Relaxed structures from a DFT study of Ti on W's site at the top of the slip by 1/2[1-11] on (110) in W (Im-3m)

They can include metastable forms and reference structures, such as a clean host or a free molecule. Learned potentials proposed many of the starting structures, and made any amorphous part.

A guest at one site (TiW119), relaxed in r2SCAN with the slip held:
120
Lattice="7.3183 -5.1748 0 1.8296 10.3497 0 0.4574 -1.2937 22.5901" pbc="T T T"
W 5.489 -3.881 1.028
W 1.829 -1.293 1.028
W 4.574 -1.294 1.028
W 7.318 -1.294 1.028
W 0.915 1.294 1.029
W 3.659 1.294 1.028
W 6.404 1.294 1.03
W 2.744 3.881 1.028
W 5.489 3.881 1.028
W 8.233 3.881 1.028
W 1.83 6.469 1.027
W 4.574 6.469 1.03
W 7.319 -5.175 3.273
W 3.659 -2.587 3.27
W 6.403 -2.587 3.271
W 2.745 0 3.271
W 5.489 0 3.27
W 8.234 -0.001 3.273
W 1.829 2.587 3.273
W 4.572 2.588 3.273
W 7.319 2.588 3.271
W 3.659 5.175 3.272
W 6.405 5.174 3.273
W 2.743 7.763 3.273
W 5.488 -3.879 5.51
W 1.832 -1.295 5.509
W 4.574 -1.294 5.511
W 7.315 -1.293 5.509
W 0.915 1.294 5.509
W 3.66 1.292 5.51
W 6.404 1.295 5.509
W 2.742 3.878 5.516
W 5.489 3.881 5.512
W 8.236 3.884 5.516
W 1.829 6.468 5.511
W 4.574 6.467 5.509
W 7.319 -5.18 7.743
W 3.663 -2.588 7.738
W 5.485 0 7.738
W 8.23 0.002 7.743
W 1.828 2.593 7.743
W 4.574 2.587 7.744
W 7.316 2.584 7.744
W 3.662 5.178 7.744
W 6.403 5.174 7.744
W 2.747 7.76 7.743
W 6.411 -2.593 7.754
W 2.737 0.006 7.754
W 5.477 -3.884 10.001
W 1.844 -1.326 9.986
W 4.574 -1.293 9.98
W 7.303 -1.261 9.986
Ti 0.916 1.296 10.007
W 3.67 1.296 10
W 6.403 1.294 9.983
W 2.735 3.877 9.984
W 5.488 3.88 9.985
W 8.242 3.886 9.984
W 1.83 6.467 9.989
W 4.574 6.468 9.983
W 6.85 -3.878 12.421
W 3.202 -1.283 12.416
W 5.946 -1.304 12.417
W 2.296 1.289 12.42
W 5.044 1.294 12.429
W 7.774 1.291 12.421
W 1.376 3.871 12.414
W 4.119 3.878 12.417
W 6.858 3.885 12.417
W 3.203 6.473 12.42
W 5.935 6.47 12.429
W 2.283 9.065 12.415
W 5.03 -2.585 14.662
W 7.776 -2.587 14.665
W 1.372 -0.001 14.666
W 4.117 -0.002 14.662
W 6.865 -0.003 14.663
W 3.2 2.589 14.66
W 5.947 2.588 14.663
W 8.689 2.588 14.662
W 2.289 5.174 14.662
W 5.03 5.174 14.663
W 7.778 5.174 14.66
W 4.112 7.765 14.664
W 6.86 -3.88 16.896
W 3.202 -1.294 16.898
W 5.946 -1.294 16.897
W 2.288 1.293 16.896
W 5.031 1.294 16.896
W 7.776 1.294 16.896
W 1.374 3.88 16.897
W 4.117 3.881 16.897
W 6.861 3.882 16.897
W 3.201 6.469 16.896
W 5.946 6.468 16.896
W 2.286 9.057 16.897
W 5.031 -2.587 19.137
W 7.776 -2.587 19.135
W 1.372 0 19.136
W 4.116 0 19.137
W 6.861 0 19.135
W 3.202 2.588 19.137
W 5.947 2.587 19.136
W 8.691 2.587 19.136
W 2.287 5.175 19.136
W 5.031 5.175 19.136
W 7.775 5.175 19.136
W 4.116 7.762 19.136
W 6.861 -3.881 21.379
W 3.201 -1.294 21.379
W 5.946 -1.294 21.379
W 2.287 1.294 21.379
W 5.032 1.293 21.379
W 7.776 1.294 21.379
W 1.372 3.881 21.379
W 4.117 3.881 21.379
W 6.86 3.881 21.379
W 3.202 6.468 21.38
W 5.946 6.469 21.379
W 2.287 9.056 21.379

A guest at one site (TiW119), relaxed in r2SCAN with the slip held:
120
Lattice="7.3183 -5.1748 0 1.8296 10.3497 0 0.4574 -1.2937 22.5901" pbc="T T T"
W 5.489 -3.881 1.028
W 1.83 -1.294 1.028
W 4.574 -1.294 1.027
W 7.319 -1.295 1.03
W 0.915 1.293 1.029
W 3.658 1.294 1.03
W 6.404 1.294 1.028
W 2.744 3.881 1.028
W 5.49 3.881 1.03
W 8.233 3.882 1.029
W 1.828 6.47 1.03
W 4.574 6.469 1.027
W 7.318 -5.175 3.269
W 3.659 -2.587 3.27
W 6.402 -2.586 3.268
W 2.746 -0.002 3.269
W 5.49 0.001 3.271
W 8.233 0 3.274
W 1.828 2.584 3.279
W 4.574 2.587 3.273
W 7.32 2.591 3.278
W 3.658 5.174 3.271
W 6.402 5.177 3.269
W 2.746 7.761 3.269
W 5.493 -3.885 5.516
W 1.825 -1.29 5.516
W 4.573 -1.296 5.504
W 7.316 -1.292 5.511
W 0.919 1.298 5.501
W 3.663 1.292 5.51
W 6.4 1.289 5.511
W 2.747 3.885 5.511
W 5.485 3.883 5.51
W 8.229 3.877 5.501
W 1.831 6.467 5.511
W 4.575 6.471 5.504
Ti 7.318 -5.175 7.74
W 3.659 -2.588 7.744
W 6.4 -2.579 7.744
W 2.754 -0.001 7.742
W 5.485 -0.006 7.744
W 8.233 0 7.745
W 1.828 2.583 7.742
W 4.574 2.588 7.744
W 7.319 2.592 7.742
W 3.663 5.181 7.745
W 6.394 5.176 7.742
W 2.748 7.753 7.745
W 5.497 -3.888 9.977
W 1.822 -1.287 9.978
W 4.574 -1.299 9.993
W 7.319 -1.299 9.984
W 0.918 1.286 10
W 3.664 1.288 9.983
W 6.401 1.293 9.982
W 2.747 3.882 9.983
W 5.484 3.886 9.985
W 8.231 3.891 10
W 1.828 6.474 9.984
W 4.574 6.473 9.994
W 6.854 -3.885 12.428
W 3.202 -1.294 12.422
W 5.946 -1.292 12.423
W 2.284 1.297 12.419
W 5.032 1.293 12.418
W 7.778 1.293 12.419
W 1.37 3.882 12.419
W 4.117 3.882 12.419
W 6.864 3.877 12.421
W 3.202 6.467 12.423
W 5.947 6.469 12.423
W 2.292 9.06 12.428
W 5.031 -2.588 14.664
W 7.776 -2.588 14.664
W 1.373 0 14.664
W 4.116 0.001 14.662
W 6.861 0 14.663
W 3.201 2.587 14.662
W 5.947 2.588 14.662
W 8.691 2.588 14.664
W 2.286 5.174 14.664
W 5.031 5.174 14.662
W 7.775 5.175 14.665
W 4.117 7.762 14.664
W 6.861 -3.881 16.898
W 3.202 -1.294 16.897
W 5.946 -1.293 16.897
W 2.288 1.294 16.898
W 5.031 1.294 16.897
W 7.775 1.294 16.898
W 1.372 3.881 16.897
W 4.117 3.881 16.897
W 6.86 3.881 16.897
W 3.202 6.468 16.897
W 5.946 6.469 16.898
W 2.287 9.056 16.898
W 5.032 -2.587 19.137
W 7.776 -2.587 19.137
W 1.372 0 19.137
W 4.117 0 19.137
W 6.861 0 19.136
W 3.202 2.587 19.136
W 5.946 2.588 19.137
W 8.69 2.587 19.137
W 2.287 5.174 19.137
W 5.031 5.175 19.137
W 7.776 5.175 19.137
W 4.116 7.762 19.137
W 6.861 -3.881 21.38
W 3.202 -1.294 21.379
W 5.946 -1.294 21.381
W 2.287 1.294 21.38
W 5.031 1.293 21.378
W 7.776 1.294 21.38
W 1.372 3.881 21.378
W 4.116 3.881 21.381
W 6.861 3.881 21.379
W 3.201 6.469 21.379
W 5.946 6.468 21.379
W 2.287 9.056 21.38

A guest at one site (TiW119), relaxed in r2SCAN with the slip held:
120
Lattice="7.3183 -5.1748 0 1.8296 10.3497 0 0.4574 -1.2937 22.5901" pbc="T T T"
W 5.487 -3.88 1.026
W 1.832 -1.294 1.026
W 4.574 -1.294 1.028
W 7.316 -1.293 1.026
W 0.915 1.294 1.027
W 3.661 1.292 1.026
W 6.404 1.295 1.029
W 2.742 3.878 1.036
W 5.489 3.881 1.031
W 8.235 3.884 1.036
W 1.83 6.469 1.031
W 4.573 6.467 1.029
W 7.314 -5.18 3.264
W 3.66 -2.585 3.266
W 6.409 -2.591 3.277
W 2.739 0.004 3.277
W 5.488 -0.002 3.266
W 8.231 0.002 3.273
W 1.833 2.592 3.264
W 4.577 2.586 3.272
W 7.315 2.583 3.274
W 3.663 5.179 3.274
W 6.401 5.177 3.273
W 2.747 7.76 3.273
W 5.479 -3.879 5.509
W 1.834 -1.301 5.51
W 4.574 -1.294 5.51
W 7.314 -1.286 5.51
Ti 0.915 1.294 5.51
W 3.669 1.292 5.509
W 6.399 1.287 5.51
W 2.742 3.876 5.51
W 5.489 3.881 5.51
W 8.236 3.886 5.51
W 1.829 6.468 5.51
W 4.578 6.475 5.51
W 3.659 -2.585 7.75
W 6.409 -2.592 7.738
W 2.739 0.005 7.738
W 5.489 -0.002 7.75
W 8.23 0.002 7.743
W 4.577 2.585 7.743
W 7.315 2.583 7.742
W 3.662 5.179 7.741
W 6.4 5.177 7.743
W 2.747 7.761 7.743
W 7.315 -5.178 7.752
W 1.833 2.59 7.752
W 5.486 -3.878 9.991
W 1.831 -1.292 9.989
W 4.574 -1.294 9.985
W 7.317 -1.296 9.989
W 0.914 1.294 9.991
W 3.662 1.29 9.991
W 6.405 1.294 9.986
W 2.741 3.878 9.973
W 5.488 3.881 9.98
W 8.236 3.885 9.972
W 1.829 6.469 9.982
W 4.573 6.468 9.987
W 6.862 -3.881 12.425
W 3.203 -1.293 12.425
W 5.945 -1.295 12.425
W 2.287 1.294 12.425
W 5.032 1.295 12.424
W 7.776 1.294 12.421
W 1.373 3.882 12.417
W 4.116 3.879 12.415
W 6.862 3.883 12.416
W 3.201 6.469 12.421
W 5.946 6.467 12.425
W 2.287 9.056 12.418
W 5.031 -2.587 14.665
W 7.776 -2.588 14.664
W 1.372 0 14.664
W 4.117 0 14.665
W 6.862 -0.001 14.663
W 3.202 2.588 14.663
W 5.946 2.588 14.662
W 8.69 2.588 14.663
W 2.287 5.174 14.662
W 5.031 5.175 14.662
W 7.776 5.174 14.662
W 4.116 7.763 14.663
W 6.861 -3.881 16.898
W 3.201 -1.294 16.898
W 5.946 -1.294 16.898
W 2.287 1.294 16.897
W 5.032 1.294 16.898
W 7.776 1.294 16.896
W 1.372 3.882 16.898
W 4.117 3.881 16.896
W 6.86 3.881 16.897
W 3.202 6.468 16.897
W 5.946 6.468 16.897
W 2.287 9.056 16.897
W 5.031 -2.587 19.137
W 7.776 -2.587 19.137
W 1.372 0 19.137
W 4.116 0 19.137
W 6.861 0 19.138
W 3.202 2.587 19.137
W 5.946 2.587 19.136
W 8.69 2.587 19.137
W 2.287 5.175 19.136
W 5.031 5.175 19.138
W 7.776 5.174 19.137
W 4.116 7.762 19.137
W 6.861 -3.881 21.38
W 3.202 -1.294 21.379
W 5.946 -1.294 21.378
W 2.287 1.294 21.381
W 5.03 1.294 21.382
W 7.776 1.293 21.38
W 1.373 3.88 21.382
W 4.116 3.881 21.38
W 6.862 3.881 21.382
W 3.201 6.469 21.382
W 5.946 6.469 21.378
W 2.287 9.056 21.381

A guest at one site (TiW119), relaxed in r2SCAN with the slip held:
120
Lattice="7.3183 -5.1748 0 1.8296 10.3497 0 0.4574 -1.2937 22.5901" pbc="T T T"
W 5.494 -3.885 1.035
W 1.824 -1.29 1.035
W 4.573 -1.296 1.023
W 7.316 -1.292 1.029
W 0.918 1.298 1.022
W 3.662 1.292 1.029
W 6.4 1.29 1.03
W 2.748 3.885 1.03
W 5.486 3.882 1.029
W 8.23 3.877 1.022
W 1.832 6.467 1.029
W 4.575 6.471 1.023
Ti 7.318 -5.175 3.271
W 3.659 -2.587 3.271
W 6.399 -2.58 3.271
W 2.754 -0.002 3.27
W 5.484 -0.006 3.271
W 8.233 0 3.271
W 1.827 2.582 3.271
W 4.574 2.588 3.271
W 7.321 2.592 3.271
W 3.664 5.181 3.271
W 6.393 5.177 3.27
W 2.749 7.755 3.271
W 5.494 -3.885 5.503
W 1.824 -1.289 5.504
W 4.573 -1.296 5.515
W 7.316 -1.292 5.509
W 0.919 1.298 5.516
W 3.662 1.292 5.509
W 6.4 1.29 5.508
W 2.748 3.885 5.508
W 5.486 3.882 5.509
W 8.229 3.877 5.516
W 1.832 6.467 5.509
W 4.574 6.471 5.515
W 7.318 -5.175 7.745
W 3.659 -2.587 7.745
W 6.402 -2.586 7.747
W 2.746 -0.002 7.747
W 5.489 0.001 7.744
W 8.233 0 7.742
W 1.828 2.585 7.737
W 4.574 2.587 7.742
W 7.32 2.59 7.737
W 3.659 5.174 7.744
W 6.402 5.177 7.746
W 2.746 7.761 7.747
W 5.488 -3.882 9.986
W 1.829 -1.293 9.986
W 4.575 -1.294 9.988
W 7.319 -1.294 9.982
W 0.915 1.295 9.984
W 3.658 1.296 9.983
W 6.404 1.294 9.986
W 2.745 3.882 9.986
W 5.49 3.878 9.983
W 8.233 3.88 9.984
W 1.829 6.469 9.983
W 4.573 6.469 9.988
W 6.862 -3.881 12.421
W 3.201 -1.295 12.423
W 5.947 -1.293 12.421
W 2.288 1.292 12.422
W 5.032 1.293 12.422
W 7.775 1.294 12.423
W 1.372 3.88 12.421
W 4.116 3.882 12.422
W 6.86 3.882 12.421
W 3.201 6.468 12.421
W 5.946 6.47 12.423
W 2.287 9.056 12.422
W 5.032 -2.587 14.664
W 7.776 -2.587 14.664
W 1.372 0 14.664
W 4.117 0 14.664
W 6.861 0 14.662
W 3.202 2.587 14.663
W 5.946 2.588 14.664
W 8.69 2.588 14.663
W 2.287 5.175 14.664
W 5.031 5.175 14.663
W 7.776 5.175 14.664
W 4.116 7.762 14.664
W 6.861 -3.881 16.898
W 3.201 -1.293 16.898
W 5.946 -1.294 16.899
W 2.287 1.294 16.898
W 5.032 1.293 16.897
W 7.776 1.294 16.898
W 1.372 3.881 16.897
W 4.116 3.881 16.899
W 6.861 3.881 16.897
W 3.201 6.469 16.897
W 5.946 6.469 16.898
W 2.287 9.056 16.898
W 5.031 -2.587 19.135
W 7.777 -2.588 19.139
W 1.372 0 19.138
W 4.115 0.001 19.139
W 6.861 0 19.137
W 3.201 2.587 19.137
W 5.947 2.587 19.139
W 8.691 2.587 19.138
W 2.286 5.176 19.139
W 5.031 5.175 19.136
W 7.776 5.175 19.137
W 4.117 7.762 19.136
W 6.859 -3.88 21.378
W 3.203 -1.295 21.378
W 5.947 -1.293 21.38
W 2.285 1.291 21.386
W 5.031 1.294 21.382
W 7.777 1.296 21.386
W 1.372 3.881 21.382
W 4.116 3.88 21.38
W 6.86 3.883 21.378
W 3.204 6.468 21.378
W 5.946 6.469 21.379
W 2.287 9.056 21.378

A guest at one site (TiW119), relaxed in r2SCAN with the slip held:
120
Lattice="7.3183 -5.1748 0 1.8296 10.3497 0 0.4574 -1.2937 22.5901" pbc="T T T"
W 5.479 -3.88 1.028
W 1.834 -1.302 1.028
W 4.574 -1.294 1.028
W 7.314 -1.286 1.028
Ti 0.915 1.294 1.027
W 3.669 1.292 1.027
W 6.399 1.287 1.028
W 2.741 3.876 1.028
W 5.489 3.881 1.028
W 8.237 3.886 1.028
W 1.829 6.468 1.028
W 4.579 6.475 1.028
W 7.315 -5.179 3.277
W 3.66 -2.585 3.276
W 6.409 -2.591 3.265
W 2.739 0.004 3.265
W 5.488 -0.002 3.276
W 8.231 0.002 3.27
W 1.833 2.591 3.276
W 4.576 2.586 3.27
W 7.316 2.584 3.269
W 3.662 5.179 3.269
W 6.401 5.176 3.27
W 2.746 7.761 3.27
W 5.487 -3.88 5.511
W 1.831 -1.294 5.512
W 4.574 -1.294 5.511
W 7.317 -1.293 5.512
W 0.915 1.294 5.511
W 3.661 1.292 5.511
W 6.404 1.295 5.51
W 2.742 3.879 5.504
W 5.489 3.881 5.507
W 8.235 3.884 5.503
W 1.83 6.468 5.508
W 4.573 6.467 5.51
W 7.318 -5.175 7.743
W 3.659 -2.587 7.745
W 6.403 -2.587 7.745
W 2.745 0 7.745
W 5.489 0 7.745
W 8.234 -0.001 7.742
W 1.83 2.587 7.743
W 4.573 2.588 7.742
W 7.318 2.588 7.743
W 3.659 5.175 7.744
W 6.404 5.174 7.742
W 2.744 7.763 7.742
W 5.489 -3.882 9.985
W 1.829 -1.294 9.986
W 4.574 -1.294 9.986
W 7.319 -1.293 9.985
W 0.914 1.293 9.985
W 3.659 1.294 9.986
W 6.404 1.295 9.984
W 2.745 3.881 9.986
W 5.489 3.881 9.987
W 8.233 3.881 9.986
W 1.829 6.469 9.987
W 4.574 6.467 9.984
W 6.861 -3.88 12.422
W 3.202 -1.294 12.422
W 5.946 -1.294 12.422
W 2.287 1.294 12.422
W 5.032 1.294 12.422
W 7.776 1.292 12.422
W 1.372 3.881 12.423
W 4.116 3.881 12.422
W 6.861 3.881 12.424
W 3.201 6.469 12.423
W 5.945 6.468 12.422
W 2.287 9.056 12.423
W 5.031 -2.588 14.664
W 7.776 -2.587 14.664
W 1.372 0 14.664
W 4.116 0 14.664
W 6.861 0 14.665
W 3.202 2.588 14.664
W 5.946 2.587 14.663
W 8.69 2.587 14.664
W 2.287 5.175 14.663
W 5.031 5.175 14.665
W 7.776 5.175 14.663
W 4.116 7.762 14.664
W 6.861 -3.881 16.897
W 3.202 -1.294 16.897
W 5.946 -1.294 16.896
W 2.287 1.293 16.899
W 5.03 1.294 16.899
W 7.776 1.294 16.898
W 1.373 3.88 16.9
W 4.117 3.881 16.898
W 6.862 3.881 16.9
W 3.201 6.469 16.9
W 5.946 6.469 16.896
W 2.287 9.056 16.899
W 5.031 -2.587 19.136
W 7.774 -2.587 19.135
W 1.372 0 19.136
W 4.118 -0.002 19.135
W 6.862 0.001 19.137
W 3.199 2.585 19.143
W 5.946 2.587 19.139
W 8.693 2.59 19.144
W 2.287 5.175 19.139
W 5.03 5.174 19.137
W 7.774 5.177 19.135
W 4.118 7.761 19.135
W 6.867 -3.885 21.386
W 3.196 -1.29 21.386
W 5.945 -1.296 21.375
W 2.29 1.298 21.373
W 5.033 1.293 21.381
W 7.772 1.29 21.382
W 1.371 3.883 21.381
W 4.12 3.885 21.382
W 6.859 3.883 21.381
W 3.204 6.467 21.381
W 5.947 6.471 21.375
W 2.283 9.051 21.373
